Relaxed structures from a DFT study of these cases:
- an O vacancy with added F near the interface of amorphous SiO2 on amorphous InGaZnO4 (model 2)
- an O vacancy near the interface of amorphous SiO2 on amorphous InGaZnO4 (model 2)

They can include metastable forms and reference structures, such as a clean host or a free molecule. Learned potentials proposed many of the starting structures, and made any amorphous part.

A periodic cell (FGa20In20O149Si35Zn20, charge -1, net moment 2 μB), relaxed in r2SCAN:
245
Lattice="11 0 0 0 11 0 0 0 26.7144" pbc="T T T"
In 8.374 5.877 0.122
In 0.019 9.034 0.096
Zn 9.017 1.151 0.228
O 7.006 1.499 0.154
O 3.507 9.072 0.175
O 7.219 4.014 0.533
Zn 10.681 3.551 0.619
O 6.667 7.012 0.76
O 6.815 9.611 0.964
O 9.758 10.543 0.991
Ga 2.564 10.543 1.123
Zn 2.672 7.579 1.275
O 9.726 7.779 1.279
Zn 6.061 0.397 1.397
Zn 2.326 2.555 1.73
O 3.938 6.221 1.679
O 4.242 0.052 1.825
O 9.518 2.409 1.781
O 1.441 9.195 1.826
O 0.994 4.074 2.015
O 9.048 5.323 2.092
O 1.614 0.854 2.164
In 8.498 9.196 2.272
Zn 10.551 0.724 2.441
Zn 10.682 6.525 2.369
In 7.855 3.42 2.555
In 5.691 6.645 2.594
O 3.554 3.324 2.917
O 1.466 6.827 2.928
O 6.548 1.849 3.177
In 2.81 5.224 3.174
O 7.454 7.607 3.457
Ga 4.519 10.209 3.466
O 8.903 10.795 3.529
O 6.709 5.019 3.615
Ga 1.595 8.571 3.643
O 3.506 8.702 3.694
In 0.025 3.597 3.795
Ga 8.46 5.951 3.842
O 6.326 10.15 3.75
Zn 4.782 2.335 3.978
O 0.122 1.619 4.234
Zn 1.886 0.814 4.269
Ga 7.324 0.625 4.424
O 9.091 4.046 4.381
O 4.406 6.219 4.412
O 10.042 6.714 4.414
O 3.83 0.588 4.486
O 0.883 9.997 4.613
Zn 10.055 0.076 5.135
O 1.532 4.617 5.052
Zn 6.86 8.641 5.106
Ga 5.698 5.099 5.306
Ga 3.689 7.676 5.451
O 1.768 7.757 5.535
O 8.599 1.341 5.607
O 4.555 3.58 5.561
O 5.003 8.976 5.952
Ga 2.748 3.578 6.095
In 0.226 6.302 6.102
O 6.625 6.699 6.092
O 8.275 9.556 6.083
O 6.156 0.936 6.17
O 2.322 1.766 6.236
In 9.013 3.229 6.397
O 7.011 4.193 6.384
In 4.285 0.032 6.489
Ga 1.054 9.455 6.454
O 10.939 10.943 6.922
O 3.961 6.636 7.022
O 9.522 5.285 7.111
Zn 6.117 2.651 7.226
O 2.658 9.856 7.243
Zn 7.842 0.364 7.259
Ga 7.705 5.765 7.293
Ga 0.864 1.452 7.381
O 10.868 2.991 7.392
O 10.84 8.287 7.422
Zn 5.555 7.71 7.475
Ga 9.024 8.81 7.554
O 2.785 4.068 7.858
O 8.017 2.236 8.093
O 1.057 6.07 8.163
Ga 2.949 5.9 8.338
O 8.157 7.382 8.333
O 4.422 0.568 8.549
Zn 0.012 4.467 8.646
Zn 3.332 2.462 8.827
O 8.356 10.102 8.764
O 1.666 1.38 9.04
O 5.376 3.017 8.964
O 7.157 5.212 9.039
O 5.395 8.69 9.044
In 3.52 9.672 9.143
Ga 0.651 7.78 9.197
O 2.561 7.717 9.553
Ga 8.592 2.662 9.765
O 4.112 5.69 9.8
Ga 8.693 6.131 9.771
Ga 5.615 4.603 9.868
O 0.505 9.532 10.011
Zn 9.845 10.538 9.969
O 9.955 1.474 10.122
O 9.478 4.347 10.096
O 10.302 7.034 10.184
In 7.043 8.903 10.252
In 5.241 1.267 10.402
Ga 0.694 1.96 10.461
O 1.067 3.784 10.741
O 3.667 2.589 10.815
O 7.338 2.092 11.041
O 3.513 10.576 11.031
Ga 3.685 7.063 11.107
O 7.876 7.077 11.149
O 6.104 10.557 11.315
O 8.758 9.699 11.488
Ga 2.757 3.913 11.597
O 5.83 4.707 11.708
In 1.587 10.072 11.71
Zn 10.611 4.645 11.803
O 5.302 7.812 11.843
O 0.898 1.044 12.025
O 2.958 5.679 12.217
In 9.673 7.897 12.192
O 2.736 8.268 12.293
In 7.679 0.371 12.364
Zn 6.821 3.319 12.567
In 6.681 6.359 12.723
In 4.45 9.628 12.714
O 10.816 6.256 12.76
Zn 1.465 7.045 13.17
O 0.323 9.004 13.303
O 6.149 1.767 13.422
O 10.316 3.279 13.366
O 2.617 3.394 13.374
O 8.045 4.613 13.384
In 1.014 2.029 13.808
O 8.192 7.503 13.794
O 2.405 10.545 13.77
O 8.897 0.636 13.902
In 3.461 5.065 14.225
O 5.561 10.433 14.247
Si 9.203 3.982 14.337
O 5.295 6.18 14.396
Si 1.14 9.844 14.465
Si 5.61 0.971 14.736
O 0.141 0.031 14.987
O 2.193 6.5 15.083
O 4.163 1.527 15.246
F 9.987 5.035 15.209
Si 9.507 10.903 15.165
Si 8.226 7.995 15.328
O 8.476 3.035 15.43
O 9.029 9.386 15.374
O 1.632 2.459 15.67
Si 5.345 7.176 15.705
O 4.08 8.187 15.669
O 1.502 8.933 15.743
O 6.667 8.062 15.805
O 6.623 1.231 15.994
Si 3.149 2.413 16.113
O 3.872 3.979 16.142
Si 2.551 7.758 16.059
O 8.949 7.037 16.404
O 9.163 0.712 16.515
Si 8.038 1.868 16.456
O 5.175 6.153 16.955
Si 4.661 4.699 17.424
O 3.121 2.005 17.665
O 2.525 7.531 17.651
O 5.873 3.789 17.911
Si 8.81 6.54 17.938
O 8.009 2.43 17.972
O 8.143 5.064 17.98
O 0.729 0.866 18.469
Si 7.367 3.778 18.557
O 3.641 4.865 18.642
O 10.307 6.438 18.566
Si 2.014 1.846 18.82
Si 2.639 7.966 19.205
O 1.427 3.266 19.331
O 3.022 9.518 19.435
O 9.896 9.822 19.413
Si 10.868 0.131 19.645
O 1.25 7.585 19.911
O 2.921 1.142 19.971
Si 10.928 6.686 20.037
O 3.762 7.1 19.964
Si 3.879 5.505 20.12
O 7.37 3.759 20.173
O 9.939 1.234 20.412
Si 2.6 10.659 20.521
Si 1.357 4.061 20.743
O 0.231 5.232 20.697
O 5.359 5.282 20.651
O 1.004 10.579 20.673
Si 9.381 9.119 20.829
O 9.906 7.597 20.906
O 2.769 4.805 21.056
O 7.779 9.155 21.119
Si 6.513 4.436 21.379
Si 9.393 0.758 21.874
O 1.105 2.922 21.859
O 7.772 0.663 21.979
O 9.883 10.18 21.995
O 3.262 10.505 21.952
O 5.794 3.294 22.257
O 7.381 5.443 22.265
Si 7.277 10.129 22.347
O 5.695 9.93 22.428
O 10.021 1.737 22.983
Si 4.402 10.649 23.064
Si 0.495 2.372 23.242
O 4.843 1.153 23.422
O 9.651 5.116 23.437
O 8.674 7.489 23.414
Si 5.276 2.682 23.641
Si 8.241 5.926 23.555
O 7.901 9.88 23.828
O 1.367 1.268 24.057
O 3.925 3.416 24.206
O 0.511 3.586 24.284
O 0.971 6.091 24.3
O 3.82 9.951 24.384
Si 10.797 4.997 24.544
Si 8.856 8.719 24.456
O 6.452 2.873 24.747
O 3.274 7.373 24.841
O 10.337 9.117 24.866
O 7.54 5.654 24.951
Si 2.09 6.424 25.423
Si 4.003 8.719 25.406
O 5.6 8.471 25.473
Si 1.203 1.296 25.688
Si 3.456 3.559 25.748
O 2.752 4.996 25.944
O 8.145 8.258 25.86
O 10.229 4.994 26.08
O 10.776 1.864 26.198
O 2.374 2.396 26.272
O 1.543 10.839 26.28
Si 6.375 2.946 26.374
O 1.325 7.19 26.616
Si 6.717 8.39 26.611
O 4.765 3.202 26.672

A periodic cell (FGa20In20O149Si35Zn20, net moment 1 μB), relaxed in r2SCAN:
245
Lattice="11 0 0 0 11 0 0 0 26.7144" pbc="T T T"
In 8.41 5.893 0.127
In 0.028 9.044 0.087
Zn 9.043 1.162 0.219
O 7.029 1.515 0.157
O 3.528 9.076 0.185
O 7.244 4.027 0.526
Zn 10.706 3.555 0.595
O 6.702 7.018 0.765
O 6.807 9.607 0.959
O 9.763 10.549 0.993
Ga 2.568 10.552 1.11
Zn 6.035 0.382 1.315
Zn 2.678 7.584 1.262
O 9.728 7.779 1.265
Zn 2.349 2.56 1.694
O 3.943 6.225 1.677
O 4.241 0.074 1.819
O 9.545 2.426 1.789
O 1.44 9.206 1.814
O 1.011 4.081 2
O 9.064 5.325 2.098
O 1.621 0.867 2.155
In 8.495 9.196 2.257
Zn 10.564 0.718 2.429
Zn 10.686 6.534 2.362
In 7.856 3.421 2.54
In 5.696 6.648 2.583
O 3.548 3.325 2.916
O 1.467 6.833 2.917
O 6.549 1.869 3.185
In 2.802 5.223 3.159
O 7.45 7.609 3.458
Ga 4.512 10.217 3.454
O 8.898 10.782 3.526
O 6.708 5.024 3.608
Ga 1.594 8.577 3.628
In 0.003 3.582 3.746
O 3.5 8.708 3.688
Ga 8.457 5.954 3.833
O 6.313 10.147 3.754
Zn 4.781 2.334 3.967
O 0.116 1.616 4.229
Zn 1.88 0.815 4.253
Ga 7.316 0.621 4.397
O 9.089 4.047 4.373
O 4.391 6.217 4.416
O 10.034 6.721 4.409
O 3.818 0.591 4.479
O 0.876 9.995 4.606
O 1.505 4.604 5.033
Zn 10.049 0.086 5.122
Zn 6.837 8.644 5.098
Ga 5.687 5.093 5.29
O 1.752 7.747 5.524
Ga 3.668 7.669 5.451
O 8.575 1.331 5.589
O 4.539 3.576 5.556
O 4.979 8.967 5.948
Ga 2.724 3.564 6.072
In 0.22 6.29 6.08
O 6.602 6.696 6.09
O 8.231 9.562 6.104
O 6.125 0.931 6.176
O 2.3 1.754 6.248
In 8.981 3.22 6.37
O 6.996 4.192 6.378
Ga 1.032 9.448 6.442
In 4.256 0.019 6.477
O 10.914 10.935 6.917
O 9.498 5.285 7.093
O 3.917 6.649 7.054
Zn 7.811 0.356 7.237
Zn 6.082 2.651 7.2
O 2.634 9.833 7.238
Ga 7.681 5.765 7.291
Ga 0.825 1.456 7.38
O 10.824 2.988 7.372
O 10.817 8.267 7.399
Zn 5.535 7.701 7.461
Ga 9.013 8.805 7.545
O 2.748 4.058 7.834
O 8.002 2.219 8.077
O 1.014 6.053 8.174
Ga 2.908 5.864 8.341
O 8.159 7.375 8.334
O 4.346 0.551 8.541
Zn 10.873 4.487 8.608
Zn 3.268 2.456 8.815
O 8.354 10.098 8.778
O 5.324 3.023 8.924
O 7.086 5.247 9.037
O 5.388 8.705 9.014
O 1.577 1.422 9.061
In 3.498 9.632 9.129
Ga 0.592 7.748 9.178
O 2.501 7.71 9.603
Ga 8.544 2.653 9.757
Ga 5.554 4.595 9.843
Ga 8.652 6.118 9.784
O 4.01 5.635 9.86
O 0.449 9.509 9.947
Zn 9.83 10.556 9.981
O 9.426 4.336 10.069
O 10.264 7.025 10.221
In 7.048 8.953 10.189
In 5.198 1.229 10.345
O 9.878 1.478 10.265
Ga 0.647 1.943 10.538
O 3.642 2.582 10.784
O 7.209 2.001 10.935
O 0.977 3.723 10.993
O 3.459 10.512 11.037
Ga 3.532 7.035 11.142
O 7.816 7.127 11.124
O 6.063 10.521 11.336
Ga 2.733 3.871 11.643
O 8.765 9.731 11.568
O 5.875 4.726 11.71
In 1.525 9.958 11.659
O 5.148 7.828 11.797
O 0.93 0.924 12.022
Zn 10.435 4.455 12.084
In 9.653 7.842 12.191
In 7.678 0.381 12.328
O 2.903 5.631 12.306
O 2.636 8.226 12.394
Zn 6.739 3.253 12.466
In 6.504 6.496 12.623
In 4.424 9.638 12.716
O 8.596 3.562 12.914
O 10.721 6.178 12.867
Zn 1.421 6.881 13.23
O 0.264 9.004 13.281
O 2.987 3.24 13.38
O 6.305 1.709 13.518
In 1.553 1.734 13.822
O 10.854 3 13.794
O 8.126 7.356 13.754
O 2.364 10.577 13.844
O 9.052 0.965 13.959
Si 9.319 2.712 14.072
In 3.536 4.974 14.293
O 5.617 10.376 14.256
O 5.353 6.141 14.414
Si 1.112 9.755 14.462
Si 5.708 0.892 14.804
O 8.832 9.478 15.059
O 0.132 10.903 15.082
O 2.248 6.377 15.152
Si 8.216 7.975 15.242
Si 9.531 10.915 15.196
O 4.281 1.44 15.335
O 8.617 2.952 15.522
O 4.101 8.155 15.632
O 1.828 2.354 15.729
Si 5.374 7.158 15.715
O 1.496 8.79 15.681
O 6.712 8.021 15.838
O 6.708 1.161 16.077
Si 2.592 7.682 16.067
Si 3.311 2.352 16.236
O 4.024 3.914 16.206
O 9.105 7.11 16.268
F 10.466 4.946 16.457
O 9.171 0.609 16.593
Si 8.094 1.823 16.587
O 5.178 6.174 16.978
Si 9.564 5.937 17.279
Si 4.753 4.704 17.474
O 2.569 7.552 17.667
O 3.275 1.973 17.791
O 6.037 3.884 17.931
O 8.326 5.129 17.927
O 8.11 2.461 18.058
O 10.449 6.582 18.439
O 0.808 0.863 18.485
Si 7.525 3.877 18.572
O 3.715 4.83 18.675
Si 2.086 1.84 18.877
Si 2.685 7.987 19.225
O 1.479 3.272 19.32
O 9.911 9.849 19.38
O 3.077 9.536 19.462
Si 10.913 0.129 19.643
O 1.296 7.615 19.94
Si 10.958 6.729 19.963
O 3.809 7.104 19.958
O 2.927 1.15 20.081
Si 3.903 5.512 20.145
O 7.506 3.921 20.18
O 9.993 1.244 20.405
O 0.212 5.246 20.582
Si 2.618 10.644 20.573
Si 1.353 4.092 20.715
O 5.373 5.279 20.687
O 1.021 10.536 20.674
O 9.884 7.597 20.805
Si 9.384 9.13 20.787
O 2.75 4.853 21.056
O 7.784 9.166 21.084
Si 6.577 4.495 21.394
O 1.076 2.975 21.844
O 7.795 0.674 21.937
Si 9.418 0.76 21.856
O 9.89 10.174 21.967
O 3.249 10.463 22.013
O 5.909 3.3 22.244
O 7.383 5.536 22.29
Si 7.291 10.145 22.313
O 5.708 9.95 22.402
O 10.035 1.732 22.977
Si 4.431 10.669 23.073
Si 0.499 2.392 23.229
O 4.872 1.184 23.376
O 9.659 5.125 23.433
O 8.75 7.527 23.417
Si 5.333 2.702 23.615
Si 8.275 5.978 23.566
O 7.907 9.904 23.799
O 1.389 1.293 24.034
O 3.983 3.446 24.177
O 0.517 3.595 24.284
O 0.979 6.107 24.284
Si 8.879 8.77 24.448
O 3.895 10.012 24.433
Si 10.809 5.01 24.537
O 6.495 2.879 24.741
O 3.262 7.424 24.813
O 10.35 9.199 24.867
O 7.574 5.709 24.963
Si 2.102 6.448 25.398
Si 4.021 8.738 25.409
O 5.608 8.436 25.473
Si 1.231 1.315 25.665
Si 3.49 3.585 25.714
O 2.787 5.024 25.908
O 8.164 8.304 25.85
O 10.253 5.008 26.078
O 10.802 1.87 26.195
O 2.401 2.424 26.245
O 1.572 10.859 26.262
Si 6.401 2.962 26.364
O 1.336 7.201 26.602
Si 6.734 8.386 26.599
O 4.79 3.222 26.654

A periodic cell (FGa20In20O149Si35Zn20, charge -1), relaxed in r2SCAN:
245
Lattice="11 0 0 0 11 0 0 0 26.7144" pbc="T T T"
O 7.017 1.513 0.141
In 8.406 5.907 0.139
In 0.027 9.042 0.092
Zn 9.027 1.153 0.214
O 3.519 9.074 0.182
O 7.234 4.032 0.519
Zn 10.689 3.553 0.601
O 6.693 7.038 0.762
O 6.806 9.633 0.965
O 9.761 10.544 0.985
Ga 2.568 10.554 1.113
Zn 2.673 7.582 1.267
O 9.72 7.767 1.253
Zn 6.067 0.424 1.403
Zn 2.335 2.558 1.707
O 3.94 6.221 1.665
O 4.241 0.069 1.815
O 9.521 2.414 1.766
O 1.434 9.206 1.81
O 0.998 4.071 2
O 9.056 5.319 2.094
O 1.612 0.864 2.15
In 8.492 9.189 2.26
Zn 10.549 0.722 2.428
Zn 10.676 6.529 2.371
In 7.848 3.417 2.537
In 5.687 6.65 2.583
O 3.573 3.332 2.879
O 1.464 6.83 2.903
O 6.538 1.838 3.149
In 2.803 5.22 3.157
Ga 4.503 10.207 3.45
O 7.448 7.603 3.453
O 8.889 10.784 3.517
O 6.697 5.016 3.599
Ga 1.588 8.571 3.628
O 3.494 8.697 3.673
O 6.306 10.14 3.746
In 0.008 3.591 3.769
Ga 8.448 5.945 3.837
Zn 4.767 2.323 3.959
O 0.104 1.614 4.215
Zn 1.867 0.809 4.261
Ga 7.305 0.611 4.407
O 9.074 4.042 4.364
O 4.387 6.213 4.409
O 10.031 6.715 4.398
O 3.811 0.584 4.473
O 0.866 9.993 4.599
O 1.519 4.605 5.023
Zn 10.039 0.081 5.119
Zn 6.834 8.635 5.098
Ga 5.681 5.087 5.288
Ga 3.664 7.662 5.449
O 4.534 3.566 5.541
O 1.75 7.746 5.511
O 8.573 1.334 5.581
O 4.975 8.961 5.936
Ga 2.724 3.559 6.072
In 0.215 6.29 6.082
O 6.598 6.694 6.082
O 8.234 9.561 6.089
O 6.127 0.927 6.159
O 2.286 1.75 6.232
In 8.977 3.222 6.37
O 6.987 4.19 6.374
Ga 1.028 9.448 6.44
In 4.257 0.012 6.475
O 10.909 10.934 6.911
O 3.918 6.638 7.046
O 9.491 5.284 7.09
Zn 7.814 0.359 7.238
Zn 6.079 2.645 7.201
O 2.632 9.827 7.229
Ga 7.674 5.765 7.29
Ga 0.82 1.455 7.378
O 10.826 2.992 7.363
O 10.816 8.263 7.39
Zn 5.529 7.699 7.462
Ga 9.012 8.805 7.536
O 2.749 4.051 7.832
O 8.001 2.221 8.07
O 1.018 6.051 8.17
Ga 2.91 5.858 8.342
O 8.154 7.378 8.328
O 4.343 0.556 8.533
Zn 10.88 4.485 8.609
Zn 3.272 2.447 8.812
O 8.361 10.103 8.765
O 5.324 3.019 8.923
O 7.089 5.244 9.036
O 5.385 8.716 9.006
O 1.574 1.417 9.056
In 3.488 9.637 9.13
Ga 0.602 7.747 9.175
O 2.51 7.702 9.599
Ga 8.545 2.657 9.75
Ga 5.559 4.589 9.844
Ga 8.656 6.12 9.778
O 4.013 5.628 9.859
O 0.474 9.512 9.94
Zn 9.847 10.55 9.965
O 9.43 4.337 10.071
O 10.272 7.022 10.212
In 7.052 8.953 10.183
O 9.877 1.477 10.258
In 5.192 1.222 10.353
Ga 0.647 1.942 10.535
O 3.628 2.575 10.78
O 7.212 2.014 10.929
O 0.975 3.723 10.987
O 3.47 10.524 11.042
Ga 3.542 7.04 11.137
O 7.827 7.126 11.123
O 6.084 10.519 11.348
Ga 2.734 3.879 11.631
O 8.796 9.732 11.559
O 5.866 4.719 11.715
In 1.536 9.962 11.667
O 5.159 7.822 11.794
O 0.92 0.924 12.024
Zn 10.431 4.468 12.06
In 9.666 7.846 12.181
In 7.722 0.399 12.298
O 2.897 5.639 12.298
O 2.65 8.236 12.397
Zn 6.745 3.253 12.468
In 6.518 6.488 12.619
In 4.458 9.644 12.708
O 8.603 3.564 12.927
O 10.727 6.179 12.865
Zn 1.423 6.897 13.216
O 0.28 9.002 13.307
O 2.99 3.246 13.374
O 6.316 1.702 13.514
In 1.563 1.743 13.815
O 10.872 3.02 13.811
O 8.146 7.362 13.758
O 2.362 10.6 13.861
O 9.07 0.985 13.981
Si 9.339 2.725 14.083
In 3.543 4.987 14.272
O 5.601 10.377 14.293
O 5.361 6.139 14.419
Si 1.122 9.766 14.481
Si 5.717 0.9 14.803
O 8.828 9.499 15.065
O 0.137 10.901 15.115
O 2.242 6.373 15.158
Si 8.214 7.997 15.232
Si 9.537 10.93 15.21
O 4.295 1.466 15.34
O 8.665 2.974 15.549
O 1.829 2.359 15.733
Si 5.384 7.15 15.719
O 4.106 8.137 15.656
O 1.517 8.806 15.704
O 6.708 8.035 15.827
O 6.721 1.192 16.074
Si 2.593 7.675 16.071
Si 3.313 2.366 16.233
O 4.011 3.932 16.213
O 9.088 7.12 16.287
O 9.172 0.616 16.613
Si 8.108 1.842 16.591
O 5.236 6.158 16.989
Si 4.745 4.707 17.481
O 2.58 7.534 17.673
O 3.277 1.983 17.791
Si 8.929 6.569 17.799
O 8.248 5.117 17.901
O 5.982 3.837 17.983
O 8.102 2.471 18.068
O 0.813 0.863 18.492
O 10.367 6.534 18.505
Si 7.485 3.866 18.586
F 7.989 7.579 18.578
O 3.697 4.874 18.671
Si 2.092 1.843 18.876
Si 2.684 7.987 19.222
O 1.486 3.275 19.326
O 9.926 9.838 19.393
O 3.065 9.54 19.453
Si 10.917 0.129 19.648
O 1.287 7.614 19.918
Si 10.958 6.724 20.004
O 3.797 7.12 19.991
O 2.937 1.151 20.078
Si 3.906 5.526 20.149
O 7.507 3.919 20.196
O 9.989 1.245 20.396
O 0.239 5.248 20.621
Si 2.622 10.647 20.569
Si 1.373 4.086 20.727
O 5.383 5.294 20.672
O 1.026 10.549 20.687
Si 9.386 9.131 20.803
O 9.916 7.608 20.87
O 2.774 4.84 21.068
O 7.789 9.171 21.105
Si 6.571 4.503 21.4
O 1.094 2.96 21.845
O 7.79 0.685 21.932
Si 9.413 0.772 21.851
O 9.892 10.191 21.971
O 3.264 10.457 22.003
O 5.885 3.312 22.24
O 7.375 5.54 22.301
Si 7.296 10.156 22.326
O 5.715 9.95 22.42
O 10.028 1.751 22.966
Si 4.432 10.669 23.076
Si 0.497 2.394 23.23
O 4.87 1.187 23.371
O 9.658 5.153 23.433
O 8.72 7.547 23.42
Si 5.321 2.708 23.615
Si 8.267 5.993 23.575
O 7.921 9.935 23.81
O 1.379 1.291 24.033
O 3.968 3.445 24.172
O 0.51 3.605 24.271
O 0.982 6.111 24.279
O 3.881 10.013 24.429
Si 10.807 5.02 24.538
Si 8.876 8.784 24.457
O 6.488 2.89 24.732
O 3.27 7.423 24.808
O 10.356 9.188 24.865
O 7.571 5.721 24.972
Si 2.105 6.452 25.395
Si 4.019 8.742 25.411
O 5.609 8.46 25.471
Si 1.223 1.314 25.667
Si 3.481 3.583 25.714
O 2.784 5.026 25.901
O 8.157 8.33 25.856
O 10.25 5.011 26.075
O 10.792 1.87 26.182
O 2.391 2.426 26.237
O 1.572 10.86 26.26
Si 6.396 2.962 26.359
O 4.784 3.221 26.643
O 1.337 7.205 26.593
Si 6.728 8.414 26.608

A periodic cell (FGa20In20O149Si35Zn20, charge +1), relaxed in r2SCAN:
245
Lattice="11 0 0 0 11 0 0 0 26.7144" pbc="T T T"
In 8.407 5.836 0.107
In 0.015 9.042 0.096
Zn 9.04 1.176 0.225
O 7.005 1.488 0.152
O 3.55 9.073 0.19
O 7.262 3.985 0.532
Zn 10.726 3.551 0.595
O 6.697 6.94 0.758
O 6.78 9.52 0.935
Zn 5.911 0.23 1.003
O 9.744 10.559 0.992
Ga 2.555 10.545 1.108
Zn 2.681 7.58 1.255
O 9.734 7.811 1.306
Zn 2.358 2.562 1.695
O 3.945 6.228 1.691
O 4.232 0.09 1.796
O 9.561 2.434 1.805
O 1.446 9.201 1.819
O 1.023 4.093 2.003
O 9.072 5.334 2.101
O 1.619 0.868 2.158
In 8.482 9.224 2.257
Zn 10.565 0.721 2.432
Zn 10.695 6.553 2.364
In 7.876 3.437 2.562
In 5.7 6.657 2.591
O 1.473 6.839 2.94
O 3.505 3.313 2.98
In 2.804 5.232 3.168
O 6.586 1.98 3.319
Ga 4.546 10.249 3.438
O 7.447 7.633 3.456
O 8.921 10.8 3.533
O 6.727 5.054 3.624
Ga 1.617 8.59 3.63
In 0.015 3.581 3.736
O 3.525 8.738 3.695
Ga 8.467 5.982 3.829
O 6.34 10.172 3.759
Zn 4.803 2.365 3.989
Zn 1.901 0.825 4.239
O 0.141 1.627 4.253
Ga 7.344 0.65 4.391
O 9.121 4.068 4.391
O 4.401 6.229 4.425
O 10.034 6.747 4.427
O 3.837 0.606 4.473
O 0.9 10.004 4.612
Zn 10.072 0.092 5.128
O 1.501 4.615 5.057
Zn 6.848 8.67 5.095
Ga 5.706 5.108 5.297
Ga 3.687 7.686 5.452
O 1.769 7.756 5.535
O 8.598 1.325 5.614
O 4.552 3.604 5.589
O 4.998 8.98 5.961
Ga 2.734 3.577 6.08
In 0.233 6.296 6.076
O 6.62 6.705 6.099
O 8.243 9.566 6.116
O 6.135 0.936 6.209
O 2.336 1.761 6.271
In 9.001 3.221 6.371
O 7.021 4.202 6.38
Ga 1.053 9.452 6.444
In 4.264 0.033 6.473
O 10.935 10.933 6.926
O 9.525 5.29 7.109
O 3.931 6.668 7.061
Zn 7.82 0.358 7.241
Zn 6.097 2.664 7.192
O 2.653 9.841 7.246
Ga 7.705 5.77 7.287
Ga 0.845 1.456 7.379
O 10.837 2.983 7.39
O 10.833 8.273 7.405
Zn 5.559 7.709 7.46
Ga 9.03 8.808 7.547
O 2.751 4.065 7.848
O 8.016 2.226 8.086
O 1.032 6.064 8.18
Ga 2.924 5.871 8.337
O 8.176 7.38 8.338
O 4.365 0.548 8.551
Zn 10.9 4.489 8.608
Zn 3.279 2.455 8.812
O 8.365 10.095 8.788
O 5.339 3.031 8.921
O 7.106 5.248 9.034
O 5.408 8.693 9.025
O 1.596 1.412 9.063
In 3.526 9.63 9.126
Ga 0.603 7.751 9.176
O 2.512 7.725 9.613
Ga 8.562 2.655 9.758
Ga 5.571 4.605 9.831
Ga 8.667 6.119 9.779
O 4.031 5.649 9.855
O 0.442 9.505 9.956
Zn 9.835 10.563 9.988
O 9.443 4.339 10.074
O 10.274 7.028 10.22
In 7.065 8.953 10.19
In 5.227 1.24 10.33
O 9.89 1.481 10.277
Ga 0.664 1.938 10.532
O 3.669 2.577 10.781
O 7.224 1.996 10.932
O 1.001 3.72 10.969
O 3.471 10.496 11.036
Ga 3.548 7.033 11.145
O 7.826 7.13 11.117
O 6.069 10.526 11.317
Ga 2.75 3.861 11.636
O 8.755 9.732 11.573
In 1.54 9.947 11.648
O 5.9 4.732 11.693
O 5.164 7.833 11.803
O 0.952 0.914 12.01
Zn 10.454 4.449 12.067
In 9.665 7.838 12.188
In 7.662 0.374 12.338
O 2.923 5.619 12.299
O 2.651 8.214 12.396
Zn 6.747 3.258 12.456
In 6.518 6.494 12.619
In 4.417 9.63 12.724
O 10.739 6.171 12.847
O 8.598 3.568 12.905
Zn 1.437 6.864 13.229
O 0.268 8.996 13.249
O 2.994 3.225 13.369
O 6.287 1.716 13.489
O 10.866 2.997 13.749
O 8.15 7.328 13.739
In 1.561 1.718 13.812
O 2.375 10.554 13.828
O 9.049 0.965 13.927
Si 9.333 2.714 14.051
O 5.638 10.385 14.223
In 3.531 4.95 14.297
O 5.354 6.109 14.383
Si 1.113 9.738 14.442
Si 5.708 0.901 14.788
O 8.828 9.475 15.004
O 0.132 10.894 15.042
O 2.237 6.349 15.14
Si 8.21 7.974 15.218
Si 9.53 10.908 15.166
O 4.277 1.423 15.327
O 8.677 2.95 15.517
O 4.092 8.119 15.585
O 1.823 2.341 15.713
Si 5.37 7.129 15.685
O 1.488 8.765 15.653
O 6.69 8.022 15.77
O 6.726 1.183 16.036
Si 2.587 7.662 16.052
Si 3.304 2.332 16.236
O 4.01 3.897 16.194
O 9.075 7.107 16.274
O 9.172 0.591 16.565
Si 8.115 1.825 16.57
O 5.207 6.136 16.944
Si 4.744 4.683 17.469
O 2.596 7.551 17.647
O 3.262 1.95 17.785
Si 8.923 6.552 17.796
O 5.992 3.82 17.943
O 8.253 5.094 17.882
O 8.108 2.45 18.041
O 0.805 0.84 18.5
O 10.362 6.527 18.492
Si 7.489 3.845 18.57
F 7.967 7.558 18.555
O 3.695 4.849 18.652
Si 2.085 1.816 18.889
Si 2.692 7.976 19.213
O 1.488 3.253 19.325
O 9.92 9.822 19.403
O 3.071 9.525 19.46
Si 10.914 0.108 19.665
O 1.292 7.589 19.89
Si 10.959 6.707 19.994
O 3.808 7.098 19.96
O 2.938 1.129 20.085
Si 3.906 5.505 20.134
O 7.5 3.884 20.177
O 9.989 1.223 20.42
O 0.236 5.231 20.608
O 5.385 5.263 20.647
Si 2.622 10.625 20.582
Si 1.372 4.072 20.722
O 1.026 10.524 20.696
Si 9.388 9.109 20.814
O 9.922 7.587 20.866
O 2.773 4.829 21.055
O 7.791 9.145 21.118
Si 6.573 4.48 21.382
O 1.099 2.952 21.85
Si 9.422 0.745 21.876
O 7.801 0.659 21.976
O 9.894 10.16 21.992
O 3.252 10.435 22.024
O 5.891 3.304 22.248
O 7.388 5.521 22.27
Si 7.296 10.127 22.339
O 5.713 9.944 22.419
O 10.048 1.723 22.989
Si 4.433 10.661 23.078
Si 0.513 2.378 23.232
O 4.856 1.183 23.377
O 9.653 5.085 23.431
O 8.761 7.492 23.423
Si 5.318 2.698 23.614
Si 8.272 5.946 23.555
O 7.897 9.867 23.831
O 1.399 1.281 24.046
O 3.972 3.443 24.187
O 0.536 3.584 24.288
O 0.96 6.104 24.29
Si 10.807 4.989 24.53
Si 8.883 8.732 24.454
O 3.92 10.012 24.455
O 6.478 2.866 24.747
O 3.233 7.424 24.813
O 7.56 5.668 24.947
O 10.345 9.18 24.881
Si 2.082 6.443 25.403
Si 4.021 8.718 25.405
O 5.6 8.366 25.459
Si 1.229 1.308 25.671
Si 3.482 3.586 25.721
O 2.774 5.023 25.919
O 8.174 8.23 25.855
O 10.254 4.99 26.076
O 10.803 1.867 26.205
O 2.4 2.417 26.263
O 1.563 10.85 26.269
Si 6.387 2.949 26.366
O 1.325 7.194 26.617
Si 6.733 8.292 26.576
O 4.782 3.225 26.668
